Relaxed structures from a DFT study of an O vacancy in a stack of amorphous HfO2 between TiN(111) electrodes with 5.2 more O per nm²

They can include metastable forms and reference structures, such as a clean host or a free molecule. Learned potentials proposed many of the starting structures, and made any amorphous part.

A periodic cell (Hf53N45O117Ti60, net moment 2.1 μB), relaxed in HSE06:
275
Lattice="10.79 0 0 0.415 10.782 0 -0.3295 0.1799 26.0816" pbc="T T T"
Ti 0.107 2.427 0.006
Ti 8.942 4.715 0.004
Ti 6.633 6.775 0.047
Ti 7.588 9.759 0.035
Ti 8.021 1.751 0.074
Ti 5.873 3.886 0.092
Ti 4.768 8.909 0.069
N 8.463 0.086 1.12
N 3.423 1.501 1.104
N 6.34 2.205 1.116
N 9.245 3.003 1.113
N 1.334 3.712 1.077
N 4.224 4.426 1.084
N 7.199 5.099 1.113
N 2.216 6.549 1.062
N 8.005 7.988 1.11
N 10.879 8.718 1.069
N 3.018 9.458 1.077
N 0.549 0.807 1.153
N 10.093 5.838 1.197
N 5.087 7.296 1.219
N 5.943 10.162 1.17
Ti 9.693 1.266 2.243
Ti 0.533 7.064 2.225
Ti 6.716 0.609 2.333
Ti 1.792 2.02 2.251
Ti 4.763 2.722 2.315
Ti 7.568 3.403 2.298
Ti 10.469 4.191 2.305
Ti 2.625 4.88 2.261
Ti 5.484 5.624 2.274
Ti 8.465 6.31 2.305
Ti 3.456 7.748 2.288
Ti 6.351 8.451 2.317
Ti 9.265 9.233 2.331
Ti 1.401 9.991 2.344
Ti 4.281 10.612 2.285
N 2.21 0.334 3.542
N 0.128 2.483 3.521
N 3.03 3.193 3.506
N 0.945 5.363 3.529
N 3.857 6.085 3.549
N 9.66 7.521 3.543
N 1.786 8.251 3.512
N 10.507 10.38 3.536
N 5.106 1.046 3.583
N 8.014 1.765 3.558
N 5.939 3.919 3.56
N 8.832 4.638 3.565
N 6.771 6.799 3.565
N 4.701 8.975 3.556
N 7.605 9.663 3.559
Ti 8.466 0.109 4.771
Ti 0.495 0.788 4.764
Ti 3.434 1.49 4.784
Ti 9.261 2.935 4.81
Ti 1.399 3.665 4.79
Ti 4.237 4.37 4.755
Ti 7.193 5.167 4.799
Ti 10.07 5.842 4.793
Ti 2.185 6.569 4.762
Ti 5.076 7.305 4.822
Ti 10.93 8.68 4.807
Ti 3.079 9.433 4.832
Ti 5.983 10.181 4.836
Ti 6.337 2.256 4.879
Ti 8.002 7.968 4.855
N 1.82 2.021 5.944
N 2.617 4.858 5.879
N 0.528 7.05 5.934
N 3.453 7.752 5.937
N 6.811 0.568 5.986
N 9.662 1.311 5.961
N 4.681 2.693 5.974
N 7.618 3.456 5.996
N 10.505 4.156 5.975
N 5.543 5.598 5.984
N 8.433 6.287 5.957
N 9.274 9.196 5.965
N 1.353 9.886 5.988
N 4.32 10.61 6.022
N 6.364 8.465 6.055
Ti 1.008 5.39 6.965
Ti 3.822 6.034 6.969
Ti 9.645 7.478 7.028
Ti 1.849 8.195 7.046
Ti 2.187 0.355 7.064
Ti 8.013 1.736 7.124
Ti 0.175 2.422 7.06
Ti 3.115 3.268 7.093
Ti 5.917 3.894 7.117
Ti 7.657 9.724 7.129
Ti 10.436 10.467 7.086
Ti 5.153 1.011 7.157
Ti 8.79 4.655 7.162
Ti 6.849 6.745 7.213
Ti 4.663 8.911 7.172
O 1.39 3.662 8.177
O 3.421 1.504 8.348
O 4.223 4.491 8.334
O 6.409 2.403 8.38
O 9.277 2.899 8.37
O 4.958 7.197 8.367
O 10.957 8.725 8.427
O 2.973 9.447 8.379
O 6.127 10.016 8.428
O 0.494 0.773 8.507
O 7.144 4.994 8.482
O 10.203 5.867 8.464
O 8.535 0.178 8.622
O 2.207 6.27 8.55
O 8.16 8.083 8.593
Hf 1.452 9.893 9.643
Hf 0.866 4.766 9.746
Hf 3.942 6.143 9.734
Hf 9.959 7.568 9.824
Hf 9.541 1.546 9.877
Hf 6.789 3.707 10.107
Hf 3.671 1.092 10.231
Hf 7.105 9.282 10.158
O 0.036 3.156 10.599
O 5.16 2.39 10.79
O 5.242 4.994 10.83
O 7.839 2.058 10.865
O 10.847 6.209 10.926
O 5.555 10.602 10.889
O -0.126 0.271 11.047
O 5.916 7.969 11.027
O 0.767 8.566 11.046
O 2.952 10.323 11.026
O 2.383 4.955 11.181
O 3.265 7.374 11.172
O 8.707 8.241 11.152
O 2.658 2.376 11.333
O 7.975 5.061 11.362
O 7.819 10.31 11.909
Hf 4.433 8.995 12.018
Hf 6.3 1.24 12.194
Hf 4.141 3.596 12.232
Hf 1.496 6.838 12.271
Hf 6.341 5.891 12.442
Hf 0.996 3.043 12.458
Hf 1.025 10.114 12.775
O 0.309 4.907 12.946
O 9.848 2.641 13.042
Hf 9.046 4.583 13.121
O 2.557 8.739 13.069
Hf 8.781 8.939 13.114
O 1.315 1.137 13.287
O 7.566 7.318 13.417
O 10.715 8.02 13.42
O 5.23 10.39 13.355
O 4.853 2.201 13.544
O 4.829 5.001 13.49
O 4.94 7.682 13.624
O 10.016 10.57 13.673
O 2.456 3.402 13.959
O 7.051 1.351 14.174
O 1.977 6.501 14.282
Hf 6.227 3.671 14.532
Hf 9.121 1.566 14.63
O 8.351 3.522 14.758
O 9.405 5.798 14.815
O 7.677 9.47 14.864
Hf 3.238 8.261 14.985
Hf 5.425 0.269 15.107
Hf 6.455 7.669 15.101
O 2.149 10.109 15.134
Hf 2.085 1.498 15.184
Hf 0.179 6.933 15.414
Hf 2.887 4.774 15.632
O 6.647 5.724 15.553
O 0.058 1.438 15.715
O 5.088 9.149 15.749
O 4.684 3.994 15.862
O 3.869 1.059 16.035
O 3.804 6.676 16.053
O 10.172 8.695 16.08
Hf 8.457 4.849 16.448
O 2.116 2.997 16.55
O 8.449 1.132 16.588
O 1.259 5.678 16.661
O 6.957 3.377 16.784
Hf 1.168 9.567 16.863
Hf 8.602 9.846 16.865
O 7.185 8.217 17.038
O 9.903 3.578 17.218
O 6.676 10.825 17.169
O 9.728 6.25 17.41
O 3.287 9.019 17.554
O 1.62 0.555 17.651
Hf 5.424 4.803 17.66
Hf 10.522 1.685 17.815
O 3.367 4.952 17.782
Hf 5.348 9.194 17.909
O 10.389 10.476 17.857
O 7.328 5.527 17.983
Hf 2.866 6.962 18.004
Hf 7.105 1.899 18.206
Hf 3.114 1.992 18.232
O 5.125 2.795 18.339
O 5.004 7.078 18.302
Hf 0.354 4.801 18.36
Hf 8.231 7.193 18.624
O 1.13 8.713 18.786
O 8.572 9.269 18.838
O 1.013 2.85 19.025
O 4.511 10.838 18.952
O 9.013 1.786 19.214
O 1.551 6.043 19.418
Hf 2.63 10.109 19.48
O 7.215 3.418 19.752
O 5.15 5.042 19.848
O 6.254 1.103 19.895
O 9.819 4.724 19.9
O 5.94 8.871 19.865
Hf 10.308 9.476 19.891
O 3.37 2.751 20.108
O 3.331 7.926 20.074
O 0.528 0.243 20.167
O 7.478 6.701 20.354
Hf 5.33 3.066 20.474
Hf 5.299 6.909 20.531
Hf 8.871 3.142 20.829
Hf 1.741 1.863 20.922
Hf 5.554 10.605 20.949
Hf 9.465 6.398 21.173
Hf 1.942 6.853 21.243
O 0.1 7.913 21.175
O 3.27 10.805 21.461
O -0.094 2.64 21.866
O 4.95 1.597 22.023
O 3.663 6.091 21.971
O 10.063 10.223 22.024
O 8.507 4.75 22.17
O 0.587 5.58 22.194
O 7.296 10.243 22.215
O 7.77 2.115 22.359
O 5.609 4.065 22.445
O 5.055 9.112 22.44
O 2.482 3.376 22.464
O 6.213 6.82 22.472
O 1.896 8.428 22.591
O 8.875 7.672 22.657
Hf 8.447 0.433 23.229
Hf 7.04 8.509 23.176
Hf 10.717 8.622 23.244
Hf 0.676 3.847 23.319
Hf 3.364 9.546 23.342
Hf 3.762 4.671 23.373
Hf 7.087 5.278 23.425
Hf 5.965 2.275 23.547
O 8.927 9.479 24.514
O 1.014 9.973 24.588
O 6.604 0.736 24.691
O 4.375 2.971 24.685
O 2.214 5.022 24.667
O 5.159 5.642 24.745
O 9.308 1.41 24.827
O 1.335 2.338 24.794
O 7.149 3.642 24.75
O 10.162 4.332 24.826
O 7.945 6.478 24.825
O 0.159 7.309 24.815
O 3.258 8.073 24.821
O 3.929 10.794 24.83
O 6.12 8.662 24.933
Ti 1.731 0.526 25.966
Ti 3.592 6.419 26.043
Ti 10.309 10.57 26.028
Ti 4.748 1.2 26.05
Ti 2.691 3.347 26.05
Ti 0.515 5.616 26.054
Ti 9.279 7.533 26.056
Ti 1.475 8.442 26.054

A periodic cell (Hf53N45O118Ti60, net moment 2.1 μB), relaxed in HSE06:
276
Lattice="10.79 0 0 0.415 10.782 0 -0.3295 0.1799 26.0816" pbc="T T T"
Ti 0.114 2.43 0.012
Ti 8.948 4.718 0.007
Ti 6.64 6.776 0.048
Ti 7.594 9.766 0.037
Ti 8.029 1.754 0.075
Ti 5.882 3.89 0.091
Ti 4.774 8.914 0.071
N 8.472 0.089 1.118
N 3.429 1.502 1.106
N 6.348 2.208 1.116
N 9.25 3.006 1.116
N 1.341 3.714 1.079
N 4.231 4.428 1.084
N 7.205 5.103 1.116
N 2.223 6.552 1.063
N 8.011 7.993 1.112
N 10.885 8.72 1.069
N 3.024 9.461 1.08
N 0.555 0.809 1.155
N 10.099 5.84 1.2
N 5.093 7.3 1.218
N 5.95 10.166 1.17
Ti 9.699 1.269 2.245
Ti 0.539 7.067 2.226
Ti 6.722 0.612 2.334
Ti 1.798 2.021 2.254
Ti 4.77 2.725 2.315
Ti 7.574 3.406 2.299
Ti 10.474 4.193 2.306
Ti 2.631 4.88 2.261
Ti 5.49 5.627 2.275
Ti 8.471 6.314 2.308
Ti 3.463 7.751 2.288
Ti 6.357 8.454 2.318
Ti 9.271 9.236 2.331
Ti 1.406 9.993 2.345
Ti 4.289 10.615 2.284
N 2.215 0.336 3.542
N 0.133 2.486 3.521
N 3.035 3.196 3.505
N 0.951 5.365 3.529
N 3.861 6.088 3.547
N 9.666 7.524 3.544
N 1.791 8.254 3.512
N 10.513 10.381 3.536
N 5.111 1.048 3.581
N 8.02 1.767 3.558
N 5.944 3.921 3.56
N 8.837 4.64 3.565
N 6.776 6.801 3.565
N 4.705 8.977 3.556
N 7.611 9.666 3.558
Ti 8.471 0.112 4.773
Ti 0.499 0.793 4.766
Ti 3.438 1.495 4.784
Ti 9.266 2.937 4.809
Ti 1.402 3.669 4.788
Ti 4.242 4.374 4.753
Ti 7.2 5.168 4.8
Ti 10.073 5.845 4.796
Ti 2.188 6.571 4.76
Ti 5.084 7.308 4.822
Ti 10.934 8.681 4.807
Ti 3.081 9.434 4.831
Ti 5.986 10.182 4.835
Ti 6.339 2.257 4.877
Ti 8.008 7.972 4.854
N 1.824 2.024 5.943
N 2.621 4.86 5.879
N 0.533 7.05 5.933
N 3.458 7.756 5.933
N 6.816 0.568 5.986
N 9.666 1.314 5.96
N 4.685 2.694 5.97
N 7.621 3.459 5.995
N 10.508 4.156 5.976
N 5.547 5.6 5.978
N 8.438 6.293 5.958
N 9.279 9.197 5.967
N 1.357 9.886 5.989
N 4.324 10.613 6.02
N 6.368 8.466 6.053
Ti 1.01 5.392 6.965
Ti 3.825 6.041 6.964
Ti 9.654 7.48 7.033
Ti 1.852 8.188 7.048
Ti 2.191 0.355 7.059
Ti 8.019 1.74 7.117
Ti 0.18 2.422 7.057
Ti 3.12 3.269 7.089
Ti 5.913 3.9 7.109
Ti 7.656 9.72 7.127
Ti 10.442 10.468 7.081
Ti 5.158 1.015 7.153
Ti 8.795 4.66 7.162
Ti 6.848 6.741 7.207
Ti 4.668 8.912 7.169
O 1.393 3.666 8.177
O 3.422 1.51 8.338
O 4.222 4.497 8.324
O 6.408 2.396 8.371
O 9.277 2.909 8.372
O 4.967 7.198 8.353
O 10.947 8.714 8.43
O 2.973 9.447 8.374
O 6.131 10.012 8.425
O 0.502 0.774 8.502
O 7.146 4.992 8.471
O 10.208 5.869 8.47
O 2.216 6.284 8.53
O 8.552 0.185 8.605
O 8.161 8.09 8.604
Hf 1.444 9.889 9.626
Hf 3.947 6.162 9.732
Hf 0.872 4.758 9.754
Hf 9.937 7.562 9.842
Hf 9.541 1.553 9.869
Hf 6.792 3.68 10.084
Hf 3.664 1.103 10.22
Hf 7.087 9.26 10.166
O 0.04 3.157 10.613
O 5.157 2.39 10.78
O 5.252 4.991 10.794
O 7.834 2.023 10.853
O 10.848 6.201 10.927
O 5.548 10.606 10.87
O -0.13 0.284 11.038
O 5.871 7.962 10.998
O 2.936 10.342 11.002
O 3.223 7.421 11.123
O 0.716 8.583 11.051
O 2.407 4.987 11.16
O 8.658 8.169 11.19
O 2.653 2.39 11.325
O 8.016 5.022 11.331
O 7.787 10.262 11.935
Hf 4.402 9.021 11.986
Hf 6.29 1.227 12.191
Hf 4.147 3.619 12.207
Hf 1.495 6.846 12.248
Hf 6.41 5.842 12.391
Hf 1.002 3.001 12.482
Hf 0.971 10.11 12.746
O 9.858 2.572 13.044
O 0.308 4.873 12.961
O 2.506 8.758 13.047
Hf 9.051 4.51 13.11
Hf 8.709 8.881 13.164
O 1.327 1.089 13.314
O 5.206 10.431 13.332
O 10.681 7.931 13.435
O 4.869 2.236 13.498
O 4.882 5.015 13.468
O 7.445 7.295 13.488
O 4.857 7.775 13.583
O 9.987 10.512 13.681
O 2.481 3.391 13.931
O 7.045 1.341 14.168
O 2.062 6.473 14.226
Hf 6.238 3.631 14.527
Hf 9.13 1.516 14.653
O 8.374 3.463 14.767
O 9.325 5.76 14.788
Hf 3.266 8.192 14.919
O 7.618 9.473 14.885
Hf 5.457 0.186 15.099
Hf 2.116 1.433 15.22
Hf 6.273 7.518 15.182
O 2.178 10.027 15.207
Hf 0.12 6.817 15.364
Hf 2.897 4.779 15.552
O 6.645 5.59 15.603
O 0.072 1.406 15.747
O 4.672 3.918 15.839
O 5.059 9.145 15.779
O 4.196 6.671 15.873
O 3.909 0.993 16.038
O 10.185 8.663 16.063
O 1.007 5.218 16.316
Hf 8.472 4.781 16.453
O 1.788 7.656 16.459
O 8.451 1.082 16.592
O 2.227 2.927 16.55
O 6.953 3.327 16.771
Hf 8.602 9.792 16.844
Hf 1.171 9.547 16.928
O 7.183 8.166 17.022
O 6.694 10.808 17.209
O 9.839 3.506 17.301
O 9.761 6.228 17.378
Hf 5.428 4.812 17.572
O 3.313 5.103 17.64
O 1.623 0.534 17.662
O 3.369 9.079 17.723
Hf 10.522 1.649 17.866
O 10.389 10.439 17.87
O 7.342 5.48 17.98
Hf 5.399 9.254 17.955
Hf 7.115 1.882 18.214
Hf 3.15 1.961 18.23
Hf 3.004 7.051 18.158
O 5.123 2.823 18.328
Hf 0.405 4.777 18.271
O 5.072 7.099 18.325
Hf 8.251 7.151 18.602
O 8.571 9.226 18.825
O 1.162 8.762 18.885
O 1.032 2.86 19.005
O 4.54 10.895 19.011
O 8.998 1.735 19.249
O 1.56 6.072 19.361
Hf 2.645 10.16 19.535
O 7.225 3.429 19.75
O 5.115 5.06 19.801
O 6.264 1.125 19.91
O 9.85 4.726 19.87
O 5.93 8.889 19.913
Hf 10.299 9.491 19.909
O 0.508 0.311 20.143
O 3.366 2.794 20.089
O 3.378 7.868 20.124
O 7.482 6.682 20.34
Hf 5.332 3.099 20.456
Hf 5.343 6.896 20.555
Hf 8.887 3.16 20.808
Hf 1.741 1.914 20.919
Hf 5.567 10.635 20.984
Hf 9.475 6.388 21.155
O 0.098 7.904 21.177
Hf 1.933 6.827 21.252
O 3.246 10.832 21.499
O -0.092 2.65 21.874
O 4.945 1.636 22.021
O 3.659 6.068 21.986
O 10.082 10.222 22.021
O 8.512 4.756 22.159
O 0.592 5.564 22.188
O 7.316 10.265 22.217
O 7.788 2.127 22.362
O 5.627 4.088 22.436
O 2.485 3.371 22.47
O 6.224 6.845 22.483
O 5.06 9.162 22.484
O 8.874 7.669 22.647
O 1.904 8.405 22.583
Hf 8.474 0.449 23.224
Hf 7.055 8.536 23.188
Hf 10.718 8.61 23.239
Hf 0.682 3.84 23.335
Hf 3.772 4.663 23.386
Hf 7.105 5.293 23.425
Hf 3.343 9.561 23.355
Hf 5.991 2.29 23.536
O 8.929 9.484 24.501
O 1.034 9.971 24.574
O 6.614 0.748 24.687
O 4.394 2.968 24.685
O 7.16 3.655 24.748
O 2.216 5.02 24.67
O 5.169 5.648 24.747
O 9.322 1.415 24.829
O 1.341 2.338 24.796
O 10.163 4.336 24.83
O 7.957 6.485 24.832
O 0.163 7.308 24.814
O 3.261 8.077 24.826
O 3.932 10.799 24.842
O 6.131 8.664 24.943
Ti 1.737 0.527 25.971
Ti 3.6 6.422 26.045
Ti 10.321 10.57 26.027
Ti 4.755 1.206 26.051
Ti 2.699 3.348 26.052
Ti 0.521 5.619 26.057
Ti 9.285 7.535 26.061
Ti 1.482 8.446 26.052
